Relaxed surfaces of Cu2Si2O5 (P1)

Miller indices refer to the conventional cell with roughly a = 6.6 Å, b = 7.9 Å, c = 5.1 Å, alpha = 84.8°, beta = 90.3°, gamma = 103.9°. A slab's termination, or an adsorbate's site, needn't be the most stable one. Unless it was free, the lattice is the bulk crystal's, which may come from another functional.

A (010) slab (8 Cu, 20 O and 8 Si atoms), relaxed in r2SCAN+rVV10+U with the first 16 atoms held:
36
Lattice="5.0621 0 0 -0.0326 6.5865 0 0 0 27.2919" pbc="T T F"
Si 3.157 3.946 11.224
Si 0.623 5.726 11.243
O 4.686 4.457 11.337
O 2.155 5.205 11.326
O 2.9 2.896 12.433
O 0.398 0.16 12.469
Cu 4.128 1.457 12.54
Cu 1.558 1.612 12.553
Cu 4.911 2.943 14.739
Cu 2.341 2.9 14.783
O 1.095 4.304 14.841
O 3.655 1.555 14.873
O 2.85 5.852 16.001
O 0.321 6.575 16.023
Si 3.893 0.518 16.1
Si 1.326 5.31 16.086
O 2.921 3.471 7.183
Cu 1.614 4.778 7.182
Cu 4.144 4.868 7.174
O 0.382 6.172 7.196
O 2.144 1.187 8.328
O 4.672 1.876 8.322
Si 0.63 0.629 8.419
Si 3.158 2.437 8.411
O 2.924 3.2 9.814
O 0.371 6.466 9.831
O 3.637 1.287 17.493
O 1.098 4.542 17.486
Si 3.869 2.02 18.913
Si 1.334 3.816 18.907
O 0.325 2.562 19.013
O 2.853 3.271 19.015
O 3.645 0.972 20.129
O 1.088 4.863 20.12
Cu 4.844 6.165 20.132
Cu 2.312 6.256 20.139

A (-111) slab (12 Cu, 30 O and 12 Si atoms), relaxed in r2SCAN+rVV10+U with the first 18 atoms held:
54
Lattice="8.2873 0 0 4.138 8.0054 0 0 0 24.8577" pbc="T T F"
O 8.517 7.984 10.924
Cu 7.813 1.193 11.099
O 7.603 3.553 11.352
Cu 9.469 3.38 11.463
O 3.019 3.431 11.65
Si 3.96 4.745 11.598
O 7.384 6.016 12.236
O 3.214 6.012 12.267
O 5.315 4.411 12.419
Si 8.124 7.438 12.39
Si 6.923 4.494 12.489
O 7.59 0.595 12.848
Cu 1.161 0.665 12.91
O 2.996 0.467 13.152
Si 11.073 7.189 13.286
O 9.458 7.287 13.29
Cu 2.66 2.846 13.399
O 7.427 3.981 13.934
O 1.657 1.396 7.334
Cu 3.031 2.74 7.581
O 4.306 4.383 7.601
Cu 6.18 4.192 7.656
O 8.122 4.369 7.699
O 4.45 7.08 8.185
Si 8.919 5.561 8.399
Si 0.975 0.581 8.495
O 10.486 5.682 8.487
Si 3.877 5.607 8.562
O 8.124 6.899 8.591
O 4.404 1.521 8.775
Cu 6.226 1.584 8.922
O 8.052 1.461 9.239
Si 3.704 0.278 9.482
Cu 7.912 3.623 9.465
O 2.099 0.323 9.69
O 4.287 5.223 10.089
O 11.585 6.875 14.802
O 1.751 2.319 14.928
Cu 3.259 0.957 15.098
Si 6.921 3.749 15.452
O 5.692 2.726 15.613
O 10.126 4.881 15.693
O 6.271 5.204 15.919
Cu 5.716 0.956 16.076
Si 10.871 6.217 16.11
Si 9.789 3.325 16.171
O 8.153 3.385 16.423
Cu 4.076 2.757 16.613
Si 5.448 6.297 16.681
O 9.895 7.27 16.845
O 3.941 5.978 17.049
Cu 8.042 7.494 16.953
O 6.195 7.563 17.167
O 2.433 2.974 17.418

A (101) slab (12 Cu, 30 O and 12 Si atoms), relaxed in r2SCAN+rVV10+U with the first 18 atoms held:
54
Lattice="8.327 0 0 -1.9455 7.692 0 0 0 25.9972" pbc="T T F"
Cu 7.498 2.127 11.062
O 2.604 0.899 11.178
O 1.583 4.309 12.516
Si 5.203 5.573 12.511
Cu -0.291 4.242 12.639
Si 2.996 0.683 12.733
O 7.692 1.865 12.894
O 6.169 4.314 12.861
O 1.777 6.939 12.871
O 5.977 6.933 12.889
Cu 5.803 1.964 12.993
O 3.961 1.873 13.247
O 3.852 5.428 13.383
Si 2.237 5.488 13.409
Si 0.038 0.594 13.644
O 1.647 0.697 13.63
Cu 6.499 4.038 14.688
O 1.733 5.284 14.935
O 5.676 1.494 7.21
Cu 5.254 3.277 7.519
O 4.603 4.863 8.34
Si 6.07 1.106 8.69
Cu 3.183 3.682 8.668
O 2.393 1.979 8.794
O 0.947 4.444 8.823
O 4.916 7.388 8.924
Cu 0.552 2.136 8.987
O 0.841 7.107 9.038
Si 0.11 5.728 9.143
O 7.053 2.277 9.307
O -1.437 5.742 9.336
Si 5.237 5.893 9.375
Si 3.175 0.888 9.666
O 4.77 1.001 9.717
Cu 1.342 4.135 10.675
O 4.825 5.61 10.929
Cu 3.844 2.851 14.871
O 7.904 0.453 15.207
O -0.398 3.733 15.835
O -0.888 6.219 16.224
Cu 0.831 2.502 16.362
O 3.466 3.899 16.434
Si 2.386 5.11 16.412
Si -1.523 7.637 16.545
O 3.258 6.466 16.764
Cu 3.361 1.297 16.929
Si -0.462 4.838 17.028
Si 5.977 0.098 17.091
O 1.551 0.951 17.07
O 5.23 1.453 17.076
Cu 5.217 4.065 17.208
O 1.146 5.034 17.457
O 5.521 7.593 17.596
O 6.788 4.497 18.13

A (101) slab (20 Cu, 50 O and 20 Si atoms), relaxed in r2SCAN+rVV10+U with the first 18 atoms held:
90
Lattice="8.327 0 0 -1.9455 7.692 0 0 0 33.9812" pbc="T T F"
Cu 4.4 1.817 15.054
O 7.834 0.589 15.17
O 6.813 3.999 16.508
Si 2.105 5.262 16.503
Cu 4.939 3.931 16.631
Si 8.226 0.373 16.725
O 4.595 1.554 16.886
O 3.072 4.004 16.853
O -1.32 6.629 16.863
O 2.88 6.623 16.881
Cu 2.705 1.654 16.985
O 0.864 1.563 17.239
O 0.755 5.117 17.375
Si -0.86 5.178 17.401
Si 5.268 0.283 17.636
O 6.877 0.387 17.622
Cu 3.401 3.727 18.68
O 6.963 4.974 18.927
O 5.72 1.786 7.331
Cu 5.295 3.566 7.538
O 4.627 5.204 8.209
Cu 3.236 4.016 8.665
O 0.993 4.819 8.725
Si 6.067 1.405 8.826
O 0.803 7.5 8.922
O 4.904 7.68 9.032
O 2.384 2.39 9.064
Si 0.135 6.086 9.051
Cu 0.53 2.487 9.166
O -1.412 6.044 9.24
Si 5.264 6.157 9.318
O 7.034 2.556 9.497
Si 3.151 1.171 9.763
O 4.745 1.287 9.823
Cu 1.416 4.53 10.566
O 4.874 5.727 10.842
O 2.564 0.932 11.253
Cu 7.509 2.376 11.252
O 1.643 4.538 12.402
Si 5.235 5.803 12.421
Cu -0.226 4.54 12.539
O 5.917 7.237 12.721
Si 2.992 0.82 12.806
O 6.263 4.623 12.853
O 1.809 7.11 13.027
O 7.707 2.14 13.082
Cu 5.8 2.204 13.078
O 3.945 2.044 13.259
O 3.906 5.598 13.317
Si 2.295 5.625 13.413
Si 0.025 0.77 13.66
O 1.637 0.832 13.688
Cu 6.525 4.214 14.679
O 1.797 5.271 14.914
Cu 1.318 1.504 19.084
O 4.757 0.339 19.169
Si -0.81 4.814 20.419
O 3.833 3.82 20.548
O 0.131 6.109 20.638
Si 5.229 0.106 20.7
O 0.061 3.497 20.723
Cu 1.963 3.595 20.729
O 4.171 6.445 20.698
O 1.517 1.013 20.913
Cu 7.983 1.237 21.154
O 6.126 1.315 21.282
Si 4.578 5.021 21.34
O 6.192 4.829 21.356
Si 0.357 7.423 21.517
O 1.95 7.688 21.612
Cu 5.958 2.322 22.837
Cu -0.006 3.12 22.764
O 4.216 5.105 22.923
O -0.221 7.106 23.013
O 1.681 4.033 23.237
Cu 2.521 2.372 23.521
O 3.313 0.954 24.445
O 5.599 3.339 24.393
Si 4.616 4.629 24.407
Si 0.472 7.32 24.47
Si 1.69 4.479 24.823
Cu 5.12 0.927 24.871
Cu 7.386 3.321 25.003
O 1.316 6.067 24.959
O 5.498 5.845 25.1
O 3.286 4.415 25.289
Si 5.942 7.337 25.291
O 6.903 0.825 25.405
O -0.834 7.536 25.47
O 0.728 3.559 25.697

A (10-1) slab (12 Cu, 30 O and 12 Si atoms), relaxed in r2SCAN+rVV10+U with the first 18 atoms held:
54
Lattice="8.2873 0 0 -1.077 7.8608 0 0 0 25.2545" pbc="T T F"
O -0.86 7.436 10.995
Cu 2.66 6.185 11.085
Cu 1.161 4.044 11.729
O 7.59 3.953 11.709
Si 3.986 2.716 11.88
O 2.996 3.99 12.036
O 3.246 1.401 12.443
O 7.364 1.412 12.472
Si 7.032 7.841 12.51
O 5.32 3.025 12.738
Si 6.935 2.938 12.782
O 2.388 6.681 12.88
Cu 4.254 6.585 13.061
O 6.091 6.721 13.199
O 1.177 0.091 13.389
Si 2.785 0.198 13.409
Cu 2.598 4.501 13.817
O 7.451 3.356 14.259
O 4.471 6.543 7.151
Cu 6.026 5.568 7.495
O 4.57 3.001 7.715
Cu 6.349 3.148 7.767
O -0.087 3.314 7.966
O 4.128 0.501 8.587
Si 0.734 2.137 8.634
Si 3.908 6.971 8.561
O 0.073 0.709 8.678
Si 3.931 2.078 8.826
O 2.269 2.286 8.818
O -0.81 5.927 8.862
Cu 1.084 5.848 9.051
O 2.926 5.86 9.276
Si 6.786 7.238 9.538
O 5.184 7.224 9.637
Cu 7.739 3.945 9.816
O 4.388 2.478 10.338
O 3.316 0.481 14.89
Cu 5.477 6.542 15.084
O 2.387 4.992 15.518
Si 7.294 3.245 15.882
O 6.974 1.642 16.16
O 6.082 4.144 16.409
Si 3.117 0.911 16.451
O 2.711 2.466 16.452
O 0.395 3.622 16.623
Si 6.145 0.372 16.688
Si 2.004 3.907 16.711
Cu 3.642 5.884 16.755
O 4.643 0.738 17.081
Cu 6.011 5.723 17.255
O 1.135 7.781 17.269
Cu -0.594 7.595 17.589
O 2.652 4.725 17.925
O 5.866 7.458 17.91

A (100) slab (16 Cu, 40 O and 16 Si atoms), relaxed in r2SCAN+rVV10+U with the first 26 atoms held:
72
Lattice="7.9342 0 0 0.9169 10.0827 0 0 0 26.8936" pbc="T T F"
Si 4.266 2.262 11.436
Si 4.724 7.303 11.436
Cu 7.911 1.695 11.491
Cu 8.37 6.736 11.491
Cu 8.169 4.252 11.644
Cu 8.627 9.293 11.644
O 5.723 2.369 12.148
O 6.181 7.41 12.148
O 3.137 2.625 12.525
O 3.595 7.666 12.525
O 0.537 2.877 12.861
O 0.995 7.918 12.861
Cu 6.251 3.639 13.431
Cu 6.709 8.681 13.431
Cu 6.071 1.075 13.463
Cu 6.53 6.117 13.463
Si 1.934 2.491 13.589
Si 2.393 7.533 13.589
O 1.808 0.968 14.112
O 2.267 6.009 14.112
O 2.228 3.471 14.836
O 6.645 4.855 14.808
O 2.687 8.512 14.836
O 7.103 9.897 14.808
Si 2.573 4.977 15.32
Si 3.031 10.019 15.32
Si 7.423 2.751 8.033
O 8.208 4.156 7.97
Si 7.881 7.792 8.033
O 8.667 9.197 7.97
O 0.672 1.635 8.131
O 1.131 6.677 8.131
Cu 5.525 1.755 8.247
Cu 5.983 6.796 8.247
O 4.512 0.208 8.419
O 4.971 5.249 8.419
Si 0.573 0.208 8.925
Si 1.032 5.249 8.925
O 2.495 4.8 9.346
O 2.954 9.841 9.346
Si 4.103 4.822 9.661
Si 4.562 9.863 9.661
O 7.541 0.394 10.221
O 4.335 3.275 10.175
O 7.999 5.435 10.221
O 4.794 8.316 10.175
O 3.934 0.754 10.952
O 4.393 5.795 10.952
O 3.699 0.005 15.518
O 4.158 5.047 15.518
Si 5.62 4.647 16.061
Si 6.078 9.688 16.061
O 5.705 3.094 16.487
O 6.164 8.135 16.487
O 1.356 0.358 16.693
O 1.815 5.399 16.693
O 5.53 0.594 17.269
O 5.988 5.635 17.269
O 3.487 2.363 17.581
O 3.945 7.404 17.581
Si 5.075 2.121 17.675
Si 5.533 7.162 17.675
Cu 1.794 1.683 17.979
Cu 1.515 4.197 18.048
Cu 2.253 6.724 17.979
Cu 1.973 9.239 18.048
O 5.828 2.418 19.06
Cu 7.589 2.577 19.125
O 6.286 7.459 19.06
Cu 8.048 7.618 19.125
O 1.408 2.876 19.286
O 1.866 7.917 19.286

A (1-11) slab (12 Cu, 30 O and 12 Si atoms), relaxed in r2SCAN+rVV10+U with the first 18 atoms held:
54
Lattice="8.327 0 0 3.2843 8.3918 0 0 0 24.0668" pbc="T T F"
O 2.462 4.218 10.729
Cu 8.9 4.353 10.769
O 4.83 8.197 10.898
O 7.058 4.393 11.035
Si 6.093 3.102 11.149
Cu 9.596 6.983 11.273
O 4.744 3.541 11.931
O 2.693 1.908 11.972
O 6.82 1.905 11.954
Si 3.135 3.457 11.993
Si 1.918 0.531 12.287
Cu 7.498 5.204 12.652
O 9.91 7.815 12.893
Cu 8.036 7.813 13.033
O 0.568 0.819 13.123
Si 7.28 0.884 13.118
O 6.169 7.983 13.194
O 2.604 4.178 13.338
Cu 3.759 3.18 7.148
O 1.837 3.117 7.243
O 5.616 3.129 7.219
Cu 6.568 4.879 7.417
O 7.681 6.391 7.373
O 5.562 0.448 7.979
O 7.778 1.936 8.082
Si 1.018 2.009 8.061
Si 6.106 1.952 8.228
O 1.799 0.725 8.478
Si 8.223 7.355 8.498
O 4.687 6.497 8.835
Cu 2.22 3.974 8.918
Cu 2.874 6.508 9.069
O 9.39 6.633 9.432
Si 5.412 7.77 9.438
O 7.022 7.755 9.555
O 5.734 2.447 9.721
O 8.059 5.813 14.228
O 6.688 1.446 14.527
Si 3.014 4.681 14.843
O 4.111 5.86 14.973
Cu 6.519 8.027 15.068
O 3.808 3.347 15.517
O 8.187 3.37 15.522
Si 8.395 5.022 15.58
Cu 3.741 7.577 15.649
O 10.055 5.044 15.746
Si 7.417 2.027 15.857
Cu 5.785 5.818 15.891
Si 4.554 2.168 16.219
O 8.345 0.873 16.501
O 3.743 0.89 16.624
Cu 1.865 0.962 16.623
O 7.44 5.62 16.722
O 6.034 2.335 16.752

A (-112) slab (20 Cu, 50 O and 20 Si atoms), relaxed in r2SCAN+rVV10+U with the first 36 atoms held:
90
Lattice="9.0116 0 0 1.7861 12.0951 0 0 0 25.8583" pbc="T T F"
Si 6.033 0.565 10.789
O 4.434 0.801 10.764
O 6.816 1.957 11.027
O 3.778 10.018 10.967
O 7.011 4.559 11.231
O 9.22 3.078 11.263
Si 7.666 3.155 11.699
Cu 1.123 1.564 11.838
O 3.141 5.035 11.751
O 8.434 8.994 11.762
Cu 6.434 7.711 11.927
O 8.145 11.635 12
O 10.521 10.533 12.178
Si 3.113 10.578 12.325
Cu 3.75 1.407 12.406
Cu 9.137 7.384 12.421
Si 8.957 10.339 12.509
O 1.79 0.01 12.615
Si 2.613 5.682 13.135
O 1.014 5.918 13.11
O 7.583 3.039 13.313
O 3.396 7.074 13.373
O 5.8 8.195 13.609
O 3.591 9.676 13.577
Si 4.246 8.272 14.045
O 3.227 2.016 14.108
O 8.733 10.152 14.097
Cu 6.715 6.681 14.184
Cu 1.227 0.733 14.273
O 2.939 4.657 14.346
O 5.315 3.555 14.524
Si 6.918 3.6 14.671
Cu 3.93 0.406 14.766
Cu 9.341 6.524 14.752
Si 3.751 3.361 14.855
O 7.382 5.127 14.961
O 8.025 10.813 7.084
O 5.845 1.384 7.382
O 8.297 0.198 7.606
Cu 8.685 9.163 7.686
Si 6.652 0.107 7.841
O 1.059 2.182 7.764
Cu 6.431 10.268 7.81
Cu 6.293 3.027 8.016
Cu 8.625 3.563 8.02
O 9.438 7.54 8.244
Si 0.582 0.759 8.301
O 7.125 4.649 8.557
O 4.935 9.625 8.619
O 2.415 9.151 8.921
O 3.301 11.683 8.867
Si 1.668 7.758 9.26
O 2.788 3.846 9.42
Cu 5.965 8.275 9.363
Si 3.624 10.141 9.367
O 8.356 11.937 9.452
O 2.63 6.525 9.57
Cu 1.12 2.714 9.658
O 4.908 5.334 9.8
Si 6.518 5.329 9.9
Cu 3.653 2.304 10.006
Cu 8.624 8.074 10.071
Si 3.347 5.156 10.152
O 6.914 6.908 10.169
O 6.591 11.014 15.393
O 7.075 0.246 15.455
Si 8.207 10.872 15.469
O 4.193 8.219 15.663
O 0.569 1.219 15.854
O 7.37 2.73 15.949
O 8.393 7.456 16.009
Si 8.026 1.274 16.329
O 1.742 8.543 16.392
O 3.375 3.274 16.454
Cu 5.135 10.785 16.481
Cu 6.987 6.047 16.671
O 8.618 9.981 16.753
Si 3.235 8.796 16.869
Si 9.198 8.464 16.996
O 3.537 10.316 17.299
Si 2.787 4.312 17.496
Cu 2.276 11.721 17.57
O 8.103 0.82 17.859
O 1.345 4.417 18.003
Si 4.793 6.591 18.037
O 3.996 5.188 18.063
O 3.75 7.78 18.083
Cu 9.745 6.17 18.323
O 6.303 6.638 18.337
O 9.263 7.935 18.49

A (-211) slab (16 Cu, 40 O and 16 Si atoms), relaxed in r2SCAN+rVV10+U with the first 31 atoms held:
72
Lattice="9.0168 0 0 -2.7647 10.3022 0 0 0 26.8677" pbc="T T F"
Si -0.374 2.864 10.953
O 7.722 1.583 11.322
O -1.108 4.18 11.54
O 3.288 1.178 11.621
O 1.093 2.687 11.603
Cu -0.308 5.784 11.986
O 3.604 9.764 12.099
Si 2.336 2.156 12.488
O 0.704 7.288 12.472
Si 3.914 4.813 12.594
Cu -1.487 8.217 12.575
O 2.992 6.087 12.942
O 3.167 3.442 13.011
Cu 7.555 4.071 13.382
O 5.288 4.902 13.451
Si 1.853 7.021 13.591
Si 3.44 9.688 13.706
O 1.779 1.326 13.762
Cu 6.308 6.419 13.803
O 2.519 8.407 14.075
O 5.47 0.701 14.293
O -1.915 8.002 14.374
O 4.907 9.51 14.356
Cu 6.27 2.306 14.738
O 1.165 6.285 14.852
O 7.282 3.809 15.225
Si 6.15 8.979 15.24
Si 1.476 1.334 15.346
Cu 5.091 4.738 15.328
O 0.553 2.608 15.694
O -2.037 10.266 15.763
Cu 6.211 6.514 7.868
O 6.661 8.251 8.315
O 5.259 5.072 8.664
Cu 7.172 1.737 8.761
Cu 6.888 4.165 9.035
O -0.553 3.059 9.325
Cu 3.168 8.585 9.339
O 3.151 6.721 9.512
O 6.218 0.189 9.586
Si 4.544 5.916 9.875
Si 6.521 8.238 9.896
Cu 4.632 0.816 10.426
O 5.611 6.992 10.515
O 5.768 9.593 10.456
O -1.086 8.246 10.719
Cu 1.755 7.068 10.808
Si 7.253 0.105 10.908
O 4.198 4.802 11.014
Cu -0.209 9.833 11.11
Cu 4.271 0.918 15.63
O 2.759 1.627 16.306
Si -0.627 3.43 16.392
Si 0.602 6.281 16.401
O 5.426 8.288 16.516
Cu 3.525 3.29 16.704
O -0.438 7.408 16.705
O 0.047 4.824 16.842
O 4.31 4.983 17.126
O 2.027 6.427 17.308
O 3.024 9.361 17.298
O 7.731 2.461 17.468
Si 3.54 6.26 17.632
Cu 0.013 8.904 17.601
Si 4.554 8.908 17.735
Si 4.916 0.201 18.075
O 5.199 10.179 18.424
O 4.224 7.423 18.471
O 0.715 10.261 18.599
O 5.818 1.348 18.66
Si 7.515 1.502 18.822
O 8.064 2.012 20.14

A (-211) slab (24 Cu, 60 O and 24 Si atoms), relaxed in r2SCAN+rVV10+U with the first 33 atoms held:
108
Lattice="9.0168 0 0 -2.7647 10.3022 0 0 0 32.3728" pbc="T T F"
Si 3.44 9.688 13.706
O 1.779 1.326 13.762
Cu 6.308 6.419 13.803
O 2.519 8.407 14.075
O 5.47 0.701 14.293
O -1.915 8.002 14.374
O 4.907 9.51 14.356
Cu 6.27 2.306 14.738
O 1.165 6.285 14.852
O 7.282 3.809 15.225
Si 6.15 8.979 15.24
Si 1.476 1.334 15.346
Cu 5.091 4.738 15.328
O 0.553 2.608 15.694
O -2.037 10.266 15.763
Cu 5.117 0.592 16.134
O 2.85 1.423 16.203
Si -0.586 3.543 16.343
Si 1.001 6.209 16.458
O 5.593 8.15 16.515
Cu 3.869 2.94 16.555
O 0.08 4.928 16.827
O 0.267 7.525 17.045
O 4.663 4.523 17.126
O 2.468 6.032 17.108
Cu 1.067 9.129 17.491
O 7.744 2.806 17.604
O 4.844 0.331 17.978
Si 3.711 5.5 17.993
Cu 2.653 1.26 18.08
Si 5.289 8.157 18.099
O 4.367 9.431 18.447
O 4.541 6.787 18.516
Cu 6.196 6.619 7.885
O 6.579 8.365 8.369
O 5.283 5.134 8.657
Cu 7.112 1.727 8.781
Cu 6.846 4.179 9.01
O -0.657 3.068 9.341
Cu 3.241 8.606 9.3
O 3.19 6.73 9.396
O 6.259 0.189 9.635
Si 4.556 5.951 9.877
Si 6.503 8.29 9.954
Cu 4.626 0.765 10.443
O 5.563 7.06 10.552
O 5.849 9.68 10.576
Cu 1.9 7.042 10.737
O -1.073 8.161 10.719
Si 7.28 0.149 10.974
Si -0.468 2.911 10.961
O 4.193 4.852 11.023
Cu -0.235 9.772 11.061
O 3.18 1.138 11.518
O 7.632 1.64 11.48
O 1.035 2.646 11.506
O -1.11 4.256 11.594
Cu -0.224 5.845 11.895
O 3.62 9.723 12.099
Si 2.279 2.121 12.424
O 0.925 7.244 12.351
Si 3.951 4.761 12.615
Cu -1.329 8.115 12.608
O 3.149 3.394 12.927
O 3.107 6.042 13.106
Cu 7.612 4.157 13.426
O 5.341 4.826 13.449
Si 1.915 6.991 13.615
Cu -0.274 7.482 18.879
O 6.621 8.258 19.017
Si 5.993 0.059 19.113
Si 7.521 2.782 19.201
O 3.253 4.582 19.237
Cu -1.491 9.84 19.351
O 6.69 1.447 19.578
O 6.708 4.088 19.7
O 2.027 1.151 19.826
O -0.025 2.845 19.856
Cu -1.491 5.667 20.226
O 2.615 9.61 20.403
O 1.585 5.984 20.592
Si 1.194 2.204 20.705
Si 2.686 4.831 20.737
O -0.622 7.226 20.81
Cu 5.39 4.513 20.893
Cu 6.51 8.143 21.033
O 2.119 3.414 21.245
O 3.909 5.304 21.685
Si 0.673 6.752 21.71
Si 1.929 9.567 21.895
O 0.513 1.492 21.995
O 3.539 0.287 22.147
Cu 4.713 6.867 22.222
O 1.511 8.031 22.209
O 7.105 2.473 22.55
O 5.578 8.46 22.749
Cu 4.021 1.907 22.817
O 0.323 5.683 22.825
O 3.24 9.822 22.932
Si 6.171 3.676 23.126
Si -0.441 2.064 23.167
Si 4.768 9.718 23.213
O 4.734 3.381 23.631
O 7.039 4.886 23.657
O 8.229 0.627 23.954
O 0.103 3.306 23.977
Si -0.335 4.948 24.169
O -0.103 5.582 25.528

A (110) slab (12 Cu, 30 O and 12 Si atoms), relaxed in r2SCAN+rVV10+U with the first 18 atoms held:
54
Lattice="5.0621 0 0 -0.7512 11.441 0 0 0 26.807" pbc="T T F"
Si 2.406 8.334 11.485
Si 0.608 1.2 11.592
O 2.149 6.744 11.679
O 2.132 1.659 11.893
O 3.935 8.637 11.912
O -0.375 11.134 12.125
O 4.665 2.18 12.394
O 1.404 9.2 12.405
O 2.904 4.114 12.59
Si -0.128 9.642 12.692
Si 3.142 2.521 12.806
Cu 1.59 5.172 13.425
Cu 4.16 5.234 13.421
O -0.386 9.578 14.286
O 2.883 2.17 14.356
O 0.344 6.175 14.409
Cu 3.344 10.493 15.209
Cu 0.774 10.599 15.322
O 1.987 1.752 7.194
Si -0.097 7.751 7.209
O 1.44 8.154 7.502
Si 2.421 3.161 7.558
O 3.923 3.686 7.57
O -0.379 6.201 7.617
O 1.421 4.345 7.931
O 3.959 8.703 8.034
O 2.209 10.662 8.161
Si -0.125 4.755 8.279
Si 2.42 9.099 8.409
Cu 1.618 0.391 8.853
Cu 4.158 0.309 9.085
O 4.714 4.702 9.863
O 2.146 8.696 9.941
O 0.366 1.299 9.992
Cu 3.379 5.587 10.834
Cu 0.801 5.715 10.932
Si 3.143 1.735 15.89
O 2.903 0.159 16.038
Si 0.424 5.972 16.02
O 0.21 4.397 16.306
O 4.667 1.951 16.359
O 1.908 6.386 16.479
O 2.136 2.607 16.798
O 4.407 6.823 16.881
Si 0.592 3.006 17.056
O -0.009 10.721 17.218
Si 2.952 6.83 17.632
Cu 1.226 9.496 17.706
Cu 3.789 9.588 17.693
O 2.57 8.302 18.177
O 0.398 3.167 18.668
O 2.942 5.842 18.926
Cu 1.644 4.522 19.046
Cu 4.165 4.461 18.958

A (2-10) slab (16 Cu, 40 O and 16 Si atoms), relaxed in r2SCAN+rVV10+U with the first 27 atoms held:
72
Lattice="5.0621 0 0 -1.4044 15.5874 0 0 0 27.5163" pbc="T T F"
O 2.563 13.028 11.5
Cu 2.691 3.999 11.575
Cu 0.121 3.958 11.725
O 0.728 8.19 12.042
O 0.032 12.906 12.239
Cu 0.904 1.534 12.594
Cu 3.474 1.57 12.645
O 3.26 8.04 12.749
Si 3.563 12.895 12.765
O 1.463 3.847 13.009
Si 1.738 7.87 13.256
O 3.305 11.506 13.551
O 3.315 14.163 13.735
O 1.478 6.367 13.774
O 4.72 1.227 13.965
Si 1.72 4.85 14.258
O 1.499 8.892 14.496
O 3.249 4.647 14.74
Si 3.547 15.41 14.734
Cu 1.972 11.205 14.815
Cu -0.598 11.165 14.965
O 0.009 15.397 15.282
O 0.718 4.525 15.479
Cu 0.186 8.741 15.835
Cu 2.756 8.777 15.885
Si 4.248 4.514 16.006
O 2.542 15.246 15.989
Si 1.705 6.067 7.689
O 3.097 13.963 8.048
O 1.581 10.511 8.157
Cu 2.104 12.286 8.198
O 3.208 5.813 8.301
Si 3.083 15.277 8.838
Cu -0.743 12.066 8.894
O 3.207 0.618 9.011
O 0.731 5.729 8.982
Cu 0.349 10.004 9.39
Cu 2.866 10.1 9.361
O 0.671 0.407 9.483
Si 4.259 5.666 9.532
O 0.668 13.147 9.601
Si 2.109 0.613 10.231
O 4.038 4.248 10.287
O 4.022 6.882 10.556
O 4.09 9.523 10.631
Si 1.047 13.416 11.112
O 2.148 1.902 11.179
O 1.078 15.048 11.272
Si 4.27 8.172 11.491
O 0.781 10.873 16.256
Si 1.024 14.913 16.43
O 0.725 13.352 16.58
O 3.84 3.235 16.902
O 4.061 5.871 16.895
O 3.992 8.5 17.23
Si 1.047 11.996 17.426
O 2.301 0.068 17.862
Si 4.227 7.087 17.933
O 2.594 12.037 17.874
Cu -0.087 2.494 18.148
Cu 2.44 2.694 18.179
O 0.628 7.105 18.647
O 0.02 11.85 18.639
O 1.577 4.54 18.779
Si 1.778 6.043 18.892
Cu 2.201 14.868 18.905
Cu 0.841 0.066 19.13
O 3.149 6.806 19.133
Si 3.607 12.315 19.182
O 1.139 1.862 19.285
O 3.724 13.978 19.376
O 3.079 11.677 20.502
